Relaxed structures: In0.375Ga0.625As0.8125Sb0.1875/Al0.75Ga0.25As0.25Sb0.75 on InP(001)

Each layer is strained to the substrate's lattice, and an alloy is one quasirandom cell.

A superlattice of the two layers (Al16As25Ga23In9Sb23), relaxed in r2SCAN:
96
Lattice="8.3226 0 0 0 8.3226 0 0 0 36.2184" pbc="T T T"
Ga 4.165 0.065 0.746
Ga 0.017 4.075 0.69
Ga 4.146 4.113 0.671
In 8.315 0.073 0.82
As 2.084 4.042 2.052
As 6.241 4.05 2.051
As 2.201 0.133 2.228
As 6.118 0.131 2.237
In 2.056 6.189 3.545
Ga 2.13 2.156 3.634
In 6.273 6.203 3.574
Ga 6.193 2.145 3.651
As 0.013 2.121 4.936
As 4.147 2.23 5.119
As 0.018 6.224 5.139
Sb 4.149 6.133 5.299
In 0.079 0.074 6.572
In 4.062 0.152 6.717
In 0.003 4.102 6.667
Ga 4.155 4.044 6.806
As 2.144 4.105 8.22
As 6.175 4.092 8.219
As 2.025 0.033 8.335
Sb 6.279 0.02 8.326
Ga 2.028 6.189 9.604
Ga 2.087 2.114 9.686
Ga 6.296 6.087 9.666
Ga 6.223 2.189 9.762
As 0.011 2.21 11.011
As 4.143 2.107 11.126
As 0.014 6.09 11.054
Sb 4.149 6.22 11.181
In -0.001 0.031 12.441
Ga 0.014 4.094 12.539
Ga 4.16 0.13 12.598
Ga 4.146 4.036 12.646
As 2.127 0.123 13.98
As 6.194 0.124 13.975
As 2.047 4.03 13.961
As 6.274 4.036 13.961
In 2.021 6.23 15.374
In 6.308 6.249 15.393
Ga 2.061 2.084 15.469
Ga 6.26 2.068 15.479
As 0.011 2.063 16.892
As 4.148 2.057 16.858
As 0.014 6.26 17.036
Sb 4.154 6.239 17.077
Ga 8.317 4.123 18.306
Al 0.09 0.037 18.356
Ga 4.075 0.144 18.433
Al 4.176 3.977 18.379
As 2.064 0.06 19.869
Sb 6.25 0.053 19.892
Sb 2.066 4.125 19.897
Sb 6.262 4.112 19.955
Al 2.097 6.366 21.313
Ga 2.057 1.992 21.404
Al 6.217 6.278 21.463
Ga 6.256 2.044 21.551
Sb 0.044 2.039 23.049
Sb 4.112 2.045 23.046
Sb 0.044 6.294 22.963
Sb 4.107 6.291 23.033
Al 0.019 4.188 24.529
Al 4.14 4.17 24.596
Al 4.042 0.002 24.718
Al 0.108 8.303 24.654
Sb 6.275 0 26.15
Sb 2.045 4.168 26.175
Sb 6.277 4.169 26.168
As 2.035 8.321 26.173
Al 1.972 1.978 27.652
Al 1.974 6.349 27.653
Al 6.367 2.059 27.766
Al 6.365 6.27 27.768
As 0.05 2.046 29.203
Sb 4.13 2.021 29.178
As 0.05 6.285 29.195
Sb 4.13 6.304 29.168
Ga 0.051 4.17 30.548
Al 0.095 8.322 30.647
Al 4.139 4.169 30.654
Ga 4.07 8.316 30.826
Sb 2.067 4.187 32.216
Sb 6.276 4.188 32.151
As 2.035 8.312 32.216
Sb 6.279 8.305 32.223
Ga 2.076 1.995 33.654
Ga 6.242 2.104 33.716
Al 2.065 6.357 33.74
Al 6.253 6.228 33.826
Sb 0.013 2.112 35.222
Sb 4.147 2.062 35.267
Sb 0.022 6.193 35.388
Sb 4.139 6.276 35.398
